Relaxed structures from a DFT study of Mg on Hf's site next to N on O's site in HfO2 (P21/c); at a 3-fold site of O

They can include metastable forms, forms that only their symmetry keeps from distorting, and reference structures, such as a clean host or a free molecule. Many lattices were held, and may come from another functional. Learned potentials proposed many of the starting structures, and made any amorphous part.

A supercell with the defect (31 Hf, 1 Mg, 1 N and 63 O atoms, net moment 1 μB), relaxed in r2SCAN:
96
Lattice="1.7293 0 -10.4475 9.3624 0 5.2101 -5.1136 -10.3633 0.0068" pbc="T T T"
O -1.317 -8.643 -9.646
Hf 0.479 -2.423 -9.337
Hf -2.481 -10.133 -8.918
O -0.789 -6.058 -8.645
O 4.382 -0.828 -8.633
O 1.055 -9.035 -7.945
O 1.069 -3.851 -7.881
O 1.507 -6.54 -7.719
O 1.545 -1.302 -7.74
N 3.703 -3.84 -7.425
O -1.746 -9.47 -7.032
Hf -0.017 -5.392 -6.771
Hf 5.151 -5.432 -6.816
Hf 5.081 -0.198 -6.741
Hf 2.178 -7.96 -6.322
Hf 2.113 -2.766 -6.337
Hf 7.359 -2.827 -6.293
O -1.213 -6.899 -6.014
O 3.85 -6.775 -6.001
O 3.859 -1.642 -5.989
O 0.629 -9.098 -5.332
O 5.716 -9.102 -5.344
O 0.602 -3.915 -5.327
O 5.764 -3.931 -5.35
O 6.228 -6.458 -5.123
O 1.104 -6.426 -5.116
O 1.089 -1.251 -5.124
O 6.218 -1.267 -5.111
O 3.003 -3.6 -4.593
O -2.168 -8.67 -4.409
O 2.939 -8.638 -4.432
O 8.095 -3.483 -4.419
Hf 4.648 -2.389 -4.173
Hf -0.452 -7.566 -4.138
Hf 4.645 -7.532 -4.141
Hf 1.769 -10.152 -3.7
Hf -3.368 -10.136 -3.706
Hf 1.752 -4.974 -3.715
Hf 6.865 -4.97 -3.712
O -1.608 -6.063 -3.403
O 3.453 -6.062 -3.382
O 8.602 -0.89 -3.445
O 3.391 -0.994 -3.348
O 0.184 -3.842 -2.764
O 0.155 -9.064 -2.714
O 5.301 -9.014 -2.738
O 5.278 -3.853 -2.735
O 0.698 -6.529 -2.522
O 5.778 -6.505 -2.507
O 0.636 -1.332 -2.532
O 5.763 -1.344 -2.505
O -2.634 -9.549 -1.786
O 2.497 -9.492 -1.827
O 2.478 -4.274 -1.786
O 7.596 -4.317 -1.822
Hf 9.32 -0.199 -1.559
Hf -0.848 -5.417 -1.5
Hf 4.199 -5.396 -1.516
Hf 4.183 -0.281 -1.502
Hf 1.235 -2.753 -1.194
Hf 1.288 -7.998 -1.088
Hf 6.429 -7.979 -1.096
Hf 6.416 -2.825 -1.112
O -2.086 -6.907 -0.818
O 3.022 -6.9 -0.804
O 8.136 -1.717 -0.836
O 2.98 -1.826 -0.662
O -0.267 -9.152 -0.112
O 4.872 -9.108 -0.13
O -0.107 -3.899 -0.124
O 4.834 -3.922 -0.096
O 0.202 -6.506 0.059
O 5.353 -6.435 0.105
O 0.289 -1.258 0.106
O 5.347 -1.274 0.118
O 2.061 -8.661 0.783
O 7.171 -3.464 0.776
Hf 8.865 -2.366 1.042
Hf -1.32 -7.549 1.087
Hf 3.754 -7.531 1.081
Hf 3.861 -2.362 1.183
Hf 0.88 -10.13 1.519
Mg 0.799 -5.201 1.463
Hf 6.049 -4.985 1.517
O 2.03 -3.46 1.691
O 2.607 -6.083 1.849
O 7.702 -0.868 1.798
O 4.438 -9.027 2.484
O 4.563 -3.849 2.509
O 4.965 -6.519 2.716
O 4.944 -1.338 2.741
O 1.646 -9.455 3.407
O 6.817 -4.314 3.424
Hf 8.447 -0.192 3.69
Hf 5.583 -8.003 4.134
O 7.337 -1.728 4.418

A supercell with the defect (31 Hf, 1 Mg, 1 N and 63 O atoms, net moment 1 μB), relaxed in HSE06:
96
Lattice="1.7293 0 -10.4475 9.3624 0 5.2101 -5.1136 -10.3633 0.0068" pbc="T T T"
O -1.307 -8.66 -9.665
Hf 0.476 -2.423 -9.337
Hf -2.478 -10.134 -8.919
O -0.799 -6.073 -8.629
O 4.374 -0.841 -8.619
O 1.066 -9.039 -7.954
O 1.074 -3.849 -7.88
O 1.492 -6.545 -7.712
O 1.535 -1.301 -7.734
N 3.707 -3.84 -7.427
O -1.735 -9.454 -7.05
Hf -0.02 -5.389 -6.772
Hf 5.149 -5.437 -6.812
Hf 5.076 -0.198 -6.742
Hf 2.182 -7.962 -6.323
Hf 2.117 -2.763 -6.336
Hf 7.364 -2.829 -6.294
O -1.223 -6.882 -5.997
O 3.845 -6.769 -5.988
O 3.849 -1.627 -5.973
O 5.728 -9.103 -5.353
O 5.777 -3.93 -5.354
O 0.639 -9.095 -5.341
O 0.612 -3.912 -5.332
O 6.217 -6.461 -5.116
O 1.097 -6.426 -5.11
O 1.078 -1.253 -5.118
O 6.207 -1.267 -5.103
O 3.007 -3.604 -4.6
O -2.157 -8.684 -4.427
O 2.95 -8.653 -4.45
O 8.109 -3.501 -4.438
Hf 4.642 -2.387 -4.173
Hf -0.455 -7.564 -4.141
Hf 4.64 -7.533 -4.141
Hf 1.773 -10.151 -3.702
Hf -3.362 -10.135 -3.708
Hf 1.757 -4.972 -3.716
Hf 6.869 -4.97 -3.712
O -1.619 -6.079 -3.385
O 3.445 -6.074 -3.369
O 8.592 -0.905 -3.429
O 3.383 -1.004 -3.333
O 0.195 -3.841 -2.771
O 0.169 -9.063 -2.724
O 5.311 -9.016 -2.747
O 5.288 -3.854 -2.742
O 0.688 -6.525 -2.517
O 5.767 -6.504 -2.5
O 0.626 -1.329 -2.525
O 5.751 -1.342 -2.496
O -2.622 -9.534 -1.804
O 2.509 -9.476 -1.846
O 2.485 -4.264 -1.798
O 7.604 -4.302 -1.839
Hf 9.315 -0.199 -1.561
Hf -0.853 -5.419 -1.5
Hf 4.194 -5.397 -1.517
Hf 4.18 -0.282 -1.502
Hf 1.236 -2.751 -1.2
Hf 1.292 -7.998 -1.09
Hf 6.435 -7.979 -1.097
Hf 6.419 -2.826 -1.113
O -2.099 -6.889 -0.799
O 3.012 -6.884 -0.788
O 8.125 -1.701 -0.82
O 2.973 -1.821 -0.65
O -0.255 -9.152 -0.122
O 4.886 -9.109 -0.14
O -0.098 -3.895 -0.134
O 4.843 -3.92 -0.103
O 0.191 -6.512 0.061
O 5.342 -6.436 0.112
O 0.279 -1.261 0.111
O 5.336 -1.275 0.126
O 2.072 -8.676 0.764
O 7.181 -3.481 0.758
Hf 8.86 -2.366 1.04
Hf -1.327 -7.55 1.087
Hf 3.75 -7.531 1.081
Hf 3.862 -2.358 1.186
Hf 0.886 -10.128 1.516
Mg 0.799 -5.211 1.464
Hf 6.053 -4.985 1.518
O 2.042 -3.476 1.708
O 7.692 -0.883 1.814
O 2.604 -6.102 1.868
O 4.45 -9.029 2.476
O 4.571 -3.851 2.503
O 4.959 -6.516 2.725
O 4.933 -1.338 2.746
O 1.656 -9.441 3.389
O 6.829 -4.297 3.405
Hf 8.441 -0.193 3.689
Hf 5.588 -8.004 4.133
O 7.325 -1.711 4.435

A supercell with the defect (31 Hf, 1 Mg, 1 N and 63 O atoms, net moment 1 μB), relaxed in PBEsol:
96
Lattice="1.7293 0 -10.4475 9.3624 0 5.2101 -5.1136 -10.3633 0.0068" pbc="T T T"
O -1.316 -8.643 -9.647
Hf 0.481 -2.418 -9.338
Hf -2.483 -10.131 -8.919
O -0.791 -6.059 -8.645
O 4.385 -0.826 -8.637
O 1.055 -9.036 -7.943
O 1.063 -3.852 -7.883
O 1.502 -6.547 -7.718
O 1.546 -1.305 -7.743
N 3.708 -3.853 -7.405
O -1.744 -9.475 -7.031
Hf -0.017 -5.399 -6.768
Hf 5.152 -5.433 -6.811
Hf 5.084 -0.204 -6.742
Hf 2.176 -7.969 -6.32
Hf 2.113 -2.778 -6.342
Hf 7.357 -2.832 -6.292
O -1.215 -6.902 -6.013
O 3.852 -6.785 -6.004
O 3.86 -1.651 -5.996
O 0.629 -9.101 -5.329
O 5.717 -9.105 -5.341
O 0.604 -3.919 -5.328
O 5.768 -3.933 -5.343
O 6.229 -6.459 -5.121
O 1.104 -6.428 -5.117
O 6.218 -1.267 -5.113
O 1.089 -1.249 -5.128
O 3.002 -3.594 -4.588
O -2.168 -8.667 -4.409
O 2.94 -8.638 -4.43
O 8.098 -3.482 -4.418
Hf 4.65 -2.386 -4.172
Hf -0.449 -7.563 -4.137
Hf 4.648 -7.529 -4.141
Hf -3.371 -10.131 -3.708
Hf 1.767 -10.149 -3.699
Hf 1.75 -4.969 -3.716
Hf 6.863 -4.967 -3.711
O -1.609 -6.061 -3.403
O 3.453 -6.06 -3.385
O 3.392 -0.988 -3.353
O 8.602 -0.89 -3.446
O 0.182 -3.841 -2.766
O 0.156 -9.063 -2.711
O 5.303 -9.015 -2.736
O 5.278 -3.853 -2.732
O 0.698 -6.531 -2.523
O 5.775 -6.507 -2.508
O 0.636 -1.331 -2.538
O 5.761 -1.346 -2.507
O -2.634 -9.551 -1.788
O 2.498 -9.495 -1.825
O 2.479 -4.276 -1.789
O 7.596 -4.321 -1.821
Hf 9.324 -0.205 -1.559
Hf -0.847 -5.422 -1.501
Hf 4.2 -5.401 -1.517
Hf 4.183 -0.287 -1.503
Hf 1.232 -2.755 -1.201
Hf 1.285 -8.003 -1.089
Hf 6.426 -7.985 -1.097
Hf 6.414 -2.831 -1.113
O -2.089 -6.907 -0.818
O 3.019 -6.9 -0.804
O 8.135 -1.72 -0.839
O 2.981 -1.83 -0.662
O -0.268 -9.154 -0.111
O 4.872 -9.108 -0.129
O -0.101 -3.898 -0.124
O 4.834 -3.922 -0.093
O 0.2 -6.507 0.057
O 5.352 -6.434 0.103
O 0.291 -1.257 0.101
O 5.351 -1.273 0.115
O 2.061 -8.655 0.786
O 7.172 -3.463 0.775
Hf 8.867 -2.361 1.038
Hf -1.32 -7.548 1.087
Hf 3.756 -7.523 1.082
Hf 3.871 -2.356 1.185
Hf 0.88 -10.125 1.518
Mg 0.793 -5.196 1.474
Hf 6.046 -4.981 1.517
O 2.032 -3.434 1.735
O 2.611 -6.069 1.844
O 7.702 -0.865 1.796
O 4.438 -9.025 2.486
O 4.563 -3.846 2.513
O 4.966 -6.519 2.715
O 4.949 -1.337 2.74
O 1.646 -9.46 3.408
O 6.818 -4.316 3.423
Hf 8.45 -0.197 3.689
Hf 5.579 -8.007 4.133
O 7.337 -1.731 4.418

A supercell with the defect (31 Hf, 1 Mg, 1 N and 63 O atoms, net moment 1 μB), relaxed in RPBE:
96
Lattice="1.7293 0 -10.4475 9.3624 0 5.2101 -5.1136 -10.3633 0.0068" pbc="T T T"
O -1.337 -8.609 -9.614
Hf 0.482 -2.424 -9.335
Hf -2.483 -10.131 -8.917
O -0.768 -6.027 -8.679
O 4.402 -0.804 -8.664
O 1.04 -9.026 -7.933
O 1.054 -3.856 -7.88
O 1.529 -6.534 -7.727
O 1.556 -1.308 -7.746
N 3.694 -3.848 -7.419
O -1.764 -9.502 -7.003
Hf -0.016 -5.397 -6.771
Hf 5.146 -5.423 -6.825
Hf 5.086 -0.201 -6.742
Hf 2.172 -7.96 -6.32
Hf 2.11 -2.777 -6.339
Hf 7.357 -2.827 -6.291
O -1.193 -6.935 -6.046
O 3.856 -6.786 -6.026
O 3.868 -1.663 -6.011
O 0.615 -9.106 -5.321
O 5.7 -9.105 -5.333
O 0.589 -3.923 -5.319
O 5.749 -3.935 -5.345
O 6.24 -6.454 -5.133
O 1.115 -6.425 -5.122
O 6.233 -1.266 -5.121
O 1.102 -1.248 -5.129
O 2.997 -3.594 -4.579
O -2.188 -8.644 -4.377
O 2.92 -8.611 -4.401
O 8.073 -3.449 -4.384
Hf 4.652 -2.39 -4.174
Hf -0.449 -7.57 -4.136
Hf 4.648 -7.531 -4.142
Hf 1.767 -10.154 -3.698
Hf -3.376 -10.136 -3.702
Hf 1.747 -4.975 -3.711
Hf 6.86 -4.972 -3.713
O 8.622 -0.861 -3.478
O -1.584 -6.03 -3.436
O 3.466 -6.042 -3.402
O 3.398 -0.98 -3.368
O 0.167 -3.841 -2.753
O 0.135 -9.066 -2.704
O 5.286 -9.011 -2.728
O 5.263 -3.851 -2.727
O 0.713 -6.538 -2.527
O 5.792 -6.511 -2.516
O 0.649 -1.337 -2.539
O 5.776 -1.349 -2.516
O -2.658 -9.579 -1.754
O 2.475 -9.527 -1.793
O 7.574 -4.353 -1.788
O 2.463 -4.297 -1.759
Hf 9.325 -0.201 -1.558
Hf -0.841 -5.417 -1.497
Hf 4.202 -5.398 -1.516
Hf 4.184 -0.281 -1.503
Hf 1.234 -2.758 -1.186
Hf 1.283 -8 -1.086
Hf 6.424 -7.982 -1.095
Hf 6.414 -2.827 -1.113
O -2.06 -6.942 -0.854
O 8.159 -1.752 -0.869
O 3.04 -6.93 -0.833
O 2.994 -1.844 -0.68
O -0.284 -9.155 -0.101
O 4.854 -9.111 -0.119
O -0.106 -3.908 -0.103
O 4.82 -3.926 -0.088
O 0.22 -6.497 0.057
O 5.369 -6.432 0.096
O 0.306 -1.255 0.103
O 5.365 -1.271 0.107
O 2.039 -8.627 0.818
O 7.149 -3.43 0.81
Hf 8.868 -2.365 1.042
Hf -1.311 -7.546 1.087
Hf 3.755 -7.525 1.082
Hf 3.872 -2.362 1.177
Hf 0.877 -10.129 1.522
Mg 0.796 -5.181 1.465
Hf 6.048 -4.986 1.517
O 2.009 -3.417 1.708
O 2.62 -6.038 1.806
O 7.724 -0.833 1.766
O 4.421 -9.021 2.496
O 4.557 -3.843 2.515
O 4.973 -6.521 2.707
O 4.965 -1.337 2.734
O 1.628 -9.484 3.441
O 6.797 -4.351 3.461
Hf 8.453 -0.193 3.691
Hf 5.579 -8 4.136
O 7.364 -1.766 4.385
